Relaxed surfaces of LaGeGaO5 (Pbam)

Miller indices refer to the conventional cell with roughly a = 7.6 Å, b = 8.7 Å, c = 5.8 Å. A slab's termination, or an adsorbate's site, needn't be the most stable one. Unless it was free, the lattice is the bulk crystal's, which may come from another functional.

A (021) slab (12 Ga, 12 Ge, 12 La and 60 O atoms), relaxed in r2SCAN:
96
Lattice="7.6449 0 0 0 14.4273 0 0 0 25.3204" pbc="T T F"
O 6.801 2.625 7.747
O 4.667 9.839 7.747
O 1.071 5.154 7.969
O 2.752 12.367 7.969
O 3.473 1.337 8.482
La 2.862 3.66 8.468
Ga 1.097 6.877 8.501
O 0.349 8.551 8.482
La 0.96 10.874 8.468
Ga 2.726 14.091 8.501
O 0.861 0.033 8.625
O 2.962 7.247 8.625
O 4.607 5.26 8.687
O 6.86 12.473 8.687
Ge 7.529 1.516 8.786
Ge 3.938 8.729 8.786
La 6.684 4.44 9.425
La 4.783 11.653 9.425
O 6.305 0.608 9.763
O 0.9 2.567 9.813
O 5.162 7.822 9.763
O 2.923 9.78 9.813
Ge 3.961 6.295 10.056
O 0.102 6.56 10.082
Ge 7.506 13.509 10.056
O 3.72 13.774 10.082
Ga 4.489 1.113 10.235
Ga 6.978 8.327 10.235
O 4.573 2.992 10.344
O 6.894 10.205 10.344
O 2.718 4.924 10.536
O 1.105 12.138 10.536
O 5.084 5.435 11.291
O 6.383 12.649 11.291
O 0.693 0.227 11.37
O 3.13 7.441 11.37
Ga 0.874 2.191 11.741
Ga 2.948 9.405 11.741
O 7.577 3.894 11.847
Ge 3.898 4.006 11.777
O 3.89 11.108 11.847
Ge 7.569 11.22 11.777
O 4.458 0.733 12.156
O 2.657 2.608 12.223
La 1.113 6.012 12.172
O 7.009 7.947 12.156
O 1.166 9.821 12.223
La 2.709 13.226 12.172
O 4.988 3.198 13.097
La 4.936 7.007 13.149
O 6.479 10.412 13.097
La 6.532 14.221 13.149
O 3.187 5.072 13.165
O 0.636 12.286 13.165
Ge 3.746 1.8 13.543
O 0.068 1.911 13.474
Ge 0.076 9.013 13.543
O 3.755 9.125 13.474
Ga 6.771 3.614 13.58
Ga 4.697 10.828 13.58
O 2.561 0.37 14.029
O 6.952 5.578 13.951
O 1.261 7.584 14.029
O 4.515 12.792 13.951
O 4.927 0.882 14.784
O 6.54 8.095 14.784
O 3.072 2.814 14.977
O 0.751 10.028 14.977
Ga 3.156 4.693 15.085
Ga 0.667 11.907 15.085
O 3.925 6.459 15.238
O 7.542 13.673 15.238
Ge 0.139 6.724 15.265
Ge 3.684 13.938 15.265
O 6.745 3.239 15.507
O 4.722 10.453 15.507
O 1.34 5.198 15.558
O 2.483 12.412 15.558
La 0.961 1.366 15.896
La 2.862 8.58 15.896
Ge 0.116 4.29 16.535
Ge 3.707 11.504 16.535
O 3.038 0.546 16.634
O 0.785 7.76 16.634
O 6.784 5.773 16.695
O 4.683 12.986 16.695
O 4.172 4.469 16.838
Ga 4.919 6.142 16.819
O 7.296 11.682 16.838
Ga 6.548 13.356 16.819
La 4.783 2.145 16.852
La 6.685 9.359 16.852
O 6.574 0.652 17.351
O 4.893 7.866 17.351
O 0.844 3.181 17.573
O 2.978 10.395 17.573

A (201) slab (16 Ga, 16 Ge, 16 La and 80 O atoms), relaxed in r2SCAN:
128
Lattice="8.668 0 0 0 13.8368 0 0 0 28.7192" pbc="T T F"
O 6.883 0.558 7.784
O 6.119 7.477 7.784
O 4.968 4.376 7.939
O 8.034 11.294 7.939
La 6.95 5.562 8.387
La 6.052 12.48 8.387
O 8.367 3.484 8.659
O 4.635 10.402 8.659
Ga 7.484 1.891 8.794
Ga 5.518 8.81 8.794
O 3.144 2.053 9.02
Ge 4.471 3.178 9.046
O 1.19 8.971 9.02
Ge 8.531 10.097 9.046
O 5.917 2.437 9.728
O 7.085 9.355 9.728
O 2.515 6.249 9.9
O 1.819 13.168 9.9
O 8.318 0.918 10.234
O 4.684 7.836 10.234
La 1.33 4.062 10.256
O 8.576 6.215 10.253
La 3.004 10.98 10.256
O 4.426 13.133 10.253
Ga 3.029 0.742 10.408
Ga 1.305 7.66 10.408
O 3.883 4.187 10.501
O 0.451 11.106 10.501
Ge 4.187 6.047 10.562
Ge 0.147 12.965 10.562
O 6.002 5.619 10.76
O 7 12.538 10.76
O 1.736 1.848 11.441
O 2.598 8.766 11.441
Ga 7.452 6.762 11.73
Ga 5.55 13.68 11.73
O 4.275 1.301 11.846
O 8.211 3.338 11.809
O 0.059 8.219 11.846
O 4.791 10.256 11.809
Ge 8.662 1.472 11.999
La 5.804 3.284 11.968
Ge 4.34 8.391 11.999
La 7.198 10.202 11.968
O 3.812 6.543 12.274
O 0.522 13.461 12.274
O 6.89 1.042 12.512
O 6.112 7.961 12.512
O 1.73 4.332 12.915
O 2.604 11.251 12.915
O 8.065 5.742 13.343
O 4.937 12.66 13.343
La 2.841 2.102 13.633
Ge 0.019 3.949 13.582
La 1.493 9.02 13.633
Ge 4.315 10.867 13.582
O 4.316 4.044 13.679
Ga 3.048 5.52 13.679
O 0.018 10.963 13.679
Ga 1.286 12.438 13.679
O 0.416 2.069 13.764
O 3.918 8.987 13.764
O 6.929 3.525 14.205
O 6.073 10.444 14.205
O 1.739 6.67 14.514
O 2.595 13.589 14.514
O 4.75 1.208 14.955
Ga 5.62 4.676 15.04
O 4.352 6.151 15.04
O 8.252 8.127 14.955
Ga 7.382 11.594 15.04
O 8.65 13.07 15.04
La 7.175 1.176 15.087
Ge 8.649 6.247 15.137
La 5.827 8.094 15.087
Ge 4.353 13.165 15.137
O 0.603 4.454 15.376
O 3.731 11.372 15.376
O 6.938 5.863 15.804
O 6.064 12.782 15.804
O 2.556 2.235 16.207
O 1.778 9.153 16.207
O 4.856 3.653 16.445
O 8.146 10.571 16.445
Ge 4.328 1.805 16.72
Ge 0.006 8.723 16.72
La 2.864 6.912 16.751
La 1.47 13.83 16.751
O 8.609 1.977 16.873
O 0.457 6.858 16.91
O 4.393 8.895 16.873
O 3.877 13.776 16.91
Ga 1.216 3.434 16.989
Ga 3.118 10.352 16.989
O 6.07 1.429 17.278
O 6.932 8.348 17.278
O 2.666 4.576 17.959
O 1.668 11.495 17.959
Ge 4.481 4.149 18.158
O 4.785 6.008 18.219
Ge 8.521 11.067 18.158
O 8.217 12.927 18.219
Ga 7.363 2.535 18.312
Ga 5.639 9.454 18.312
O 3.984 2.359 18.485
O 0.092 3.981 18.466
La 7.338 6.134 18.463
O 0.35 9.278 18.485
O 4.242 10.899 18.466
La 5.664 13.052 18.463
O 6.153 3.946 18.819
O 6.849 10.865 18.819
O 1.583 0.84 18.991
O 2.751 7.759 18.991
Ge 0.137 0.099 19.673
O 7.478 1.225 19.699
Ge 4.197 7.017 19.673
O 5.524 8.143 19.699
Ga 3.15 1.386 19.925
Ga 1.184 8.304 19.925
O 0.301 6.712 20.06
O 4.033 13.63 20.06
La 1.718 4.634 20.332
La 2.616 11.552 20.332
O 3.7 5.82 20.78
O 0.634 12.738 20.78
O 2.549 2.719 20.935
O 1.785 9.637 20.935

A (121) slab (16 Ga, 16 Ge, 16 La and 80 O atoms), relaxed in r2SCAN:
128
Lattice="9.5759 0 0 -2.6308 12.6456 0 0 0 28.6623" pbc="T T F"
O 1.39 0.831 7.852
O -0.457 9.189 7.995
O 4.26 8.337 8.671
O 1.728 10.983 8.709
O 8.353 1.211 8.825
La 4.18 5.972 8.812
O 6.412 5.467 8.865
O 5.07 1.699 8.968
Ge 0.579 1.903 8.954
La -0.742 11.553 8.976
O -0.274 3.619 9.188
Ge -0.936 8.188 9.263
Ga 2.377 12.548 9.331
La 6.903 3.087 9.428
O 1.985 6.308 9.388
O 6.354 11.112 9.378
Ga 5.498 9.482 9.462
O 1.98 2.902 9.64
O -0.841 6.416 9.567
O 6.874 8.155 9.598
Ga 0.638 5.15 9.814
La 2.248 9.006 9.813
Ga 3.612 2.274 10.218
Ge 8.35 0.064 10.303
O 3.447 0.296 10.321
O 3.935 12.047 10.274
O 4.611 3.919 10.392
Ge 6.984 6.321 10.381
O 0.542 0.698 10.473
O -0.089 8.885 10.651
O 5.163 6.372 11.026
O 4.487 9.569 11.03
O 7.732 1.66 11.346
O 7.056 4.7 11.347
O 0.696 5.059 11.711
O 7.587 7.268 11.938
O 2.132 10.404 11.862
Ge 5.212 4.691 11.99
Ge 3.952 11.117 11.951
O 5.724 11.77 12.041
O 2.996 2.194 12.065
La 0.526 2.475 12.085
O -1.019 10.921 12.113
Ga -1.058 9.021 12.298
O 2.656 7.787 12.378
Ga 2.008 6.066 12.635
La 0.749 12.408 12.608
O 3.441 4.824 12.73
O 5.334 3.007 12.827
La 5.242 7.981 12.815
O 3.343 12.606 12.895
Ga 6.793 1.748 13.043
Ga 7.133 11.444 13.273
La 8.319 5.364 13.411
Ge 2.124 9.326 13.439
O 1.09 0.541 13.521
O 0.349 8.67 13.548
O 7.033 9.444 13.47
O 3.926 9.986 13.537
Ge 3.569 3.047 13.579
O 5.827 5.586 13.575
O 8.221 2.944 13.665
O 1.719 3.068 14.16
O 1.046 6.17 14.226
O 1.584 10.892 14.436
O 3.542 1.348 14.502
O 6.616 1.473 14.997
Ge 1.692 1.369 15.083
O 4.172 3.875 15.141
O -1.296 7.076 15.125
O 2.281 8.392 15.114
O 6.38 11.476 15.087
O 5.173 7.618 15.192
Ge 0.507 7.736 15.224
La 3.887 11.698 15.251
Ga 5.074 5.618 15.39
Ga 8.045 2.669 15.619
O -0.073 1.409 15.836
O -0.712 4.456 15.768
La 6.965 9.081 15.847
O -0.81 12.238 15.932
Ga 0.623 10.996 16.028
La 1.881 4.654 16.054
O -0.026 9.275 16.284
Ga 3.689 8.041 16.364
O 3.65 6.141 16.549
La 4.735 1.942 16.577
O 2.266 2.223 16.597
O 6.483 5.292 16.622
Ge 8.255 5.945 16.711
O 4.62 9.794 16.725
Ge 6.995 12.371 16.672
O 0.498 6.658 16.801
O 1.935 12.003 16.952
O 7.106 2.756 17.316
O 5.151 12.362 17.316
O 7.72 7.493 17.632
O 7.044 10.69 17.636
O 2.72 8.177 18.012
O 4.719 3.718 18.189
O 0.65 0.497 18.27
O 1.815 4.121 18.341
Ge 5.223 10.741 18.281
Ga 1.649 2.142 18.444
Ge 6.487 4.353 18.359
O 8.272 5.015 18.388
La 0.383 8.056 18.85
Ga 1.992 11.912 18.848
O 3.282 1.515 19.023
O 5.333 8.907 19.065
O 3.472 10.646 19.095
La 7.935 1.33 19.234
Ga 6.709 7.58 19.2
Ga 0.254 4.514 19.331
O 5.853 5.95 19.284
O 0.646 10.754 19.274
Ge 3.566 8.874 19.4
O 5.536 0.798 19.474
Ge 4.682 2.513 19.708
O 0.191 2.718 19.694
La 3.373 5.509 19.687
O 6.485 3.206 19.838
O 5.794 11.595 19.798
La -1.549 11.09 19.85
O 0.902 6.079 19.954
O -1.629 8.725 19.992
O 3.088 7.873 20.668
O 3.871 3.586 20.811

A (011) slab (12 Ga, 12 Ge, 12 La and 60 O atoms), relaxed in r2SCAN:
96
Lattice="7.6449 0 0 0 10.4109 0 0 0 29.6337" pbc="T T F"
O 4.443 4.384 7.618
O 4.201 7.315 7.782
O 7.17 10.134 7.835
O 6.525 2.45 8.084
Ga 4.785 2.774 8.45
La 1.05 8.345 8.459
Ge 4.161 5.803 8.569
O 3.939 1.132 8.656
Ge 7.47 1.172 8.839
O 0.156 6.178 8.958
La 4.858 9.38 9.055
O 0.934 2.686 9.543
Ga 0.926 4.57 9.498
O 2.747 5.141 9.633
O 1.121 0.041 9.805
O 2.754 8.176 9.84
O 5.083 5.96 10.187
O 6.917 8.462 10.201
O 6.428 0.704 10.334
O 4.568 3.329 10.293
Ga 6.861 6.588 10.673
La 2.826 1.547 10.764
O 0.039 4.858 11.136
Ge 3.838 4.827 11.192
O 3.968 9.896 11.331
Ge 7.642 9.984 11.255
La 6.574 2.753 11.635
Ga 2.949 8.254 11.685
O 2.67 3.641 12.148
O 3.149 6.316 12.088
O 1.146 8.774 12.14
O 0.728 1.064 12.21
O 6.924 6.957 12.594
O 4.568 1.738 12.69
O 4.989 4.389 12.67
O 6.471 9.659 12.732
Ga 4.673 10.244 13.095
La 1.086 5.233 13.274
O 3.768 8.546 13.458
Ge 3.818 3.193 13.641
Ge 0.001 8.444 13.587
O 7.641 3.121 13.776
La 4.888 6.418 13.984
Ga 0.852 1.386 14.121
O 2.649 1.96 14.506
O 3.095 4.675 14.605
O 1.156 7.264 14.58
O 0.729 9.906 14.576
O 4.55 0.177 15.029
O 4.996 2.891 15.128
O 6.916 5.356 15.058
O 6.489 7.999 15.053
Ga 6.793 3.466 15.513
La 2.757 8.845 15.65
O 0.004 1.73 15.858
Ge 3.827 1.659 15.993
Ge 7.644 6.818 16.046
O 3.877 6.716 16.176
La 6.559 10.03 16.36
Ga 2.971 5.019 16.539
O 3.077 3.113 16.944
O 1.174 5.604 16.902
O 2.656 0.462 16.963
O 0.72 8.306 17.04
O 6.916 3.787 17.424
O 4.975 1.21 17.486
O 6.499 6.489 17.494
O 4.496 8.946 17.545
Ga 4.696 7.008 17.948
La 1.071 2.098 17.999
O 3.677 5.367 18.303
Ge 3.807 0.024 18.442
Ge 0.003 5.279 18.379
O 7.606 10.404 18.497
La 4.819 3.305 18.87
Ga 0.784 8.675 18.961
O 3.077 1.523 19.341
O 1.217 4.148 19.3
O 0.728 6.801 19.433
O 2.562 9.302 19.447
O 6.524 4.811 19.829
O 4.891 7.087 19.794
O 4.898 10.121 20.001
Ga 6.719 0.281 20.135
O 6.711 2.166 20.091
La 2.786 5.883 20.579
O 7.488 9.085 20.676
Ge 0.175 3.68 20.795
O 3.706 3.719 20.977
Ge 3.484 9.459 21.064
Ga 2.86 2.078 21.184
La 6.595 6.917 21.175
O 1.119 2.401 21.55
O 0.475 5.128 21.799
O 3.443 7.947 21.852
O 3.202 0.467 22.016
